Relaxed crystal structures

ZrTiNi2 (Amm2), relaxed in r2SCAN:
{"group": "Amm2", "cell": {"a": 3.992, "b": 3.106, "c": 9.745}, "sites": [["Zr", "2a", 0, 0, 0], ["Ti", "2b", 0.5, 0, 0.279], ["Ni", "2a", 0, 0, 0.7299], ["Ni", "2b", 0.5, 0, 0.5644]]}

ZrTi2 (P6/mmm), relaxed in r2SCAN:
{"group": "P6/mmm", "cell": {"a": 4.779, "c": 2.976}, "sites": [["Zr", "1a", 0, 0, 0], ["Ti", "2d", "1/3", "2/3", 0.5]]}
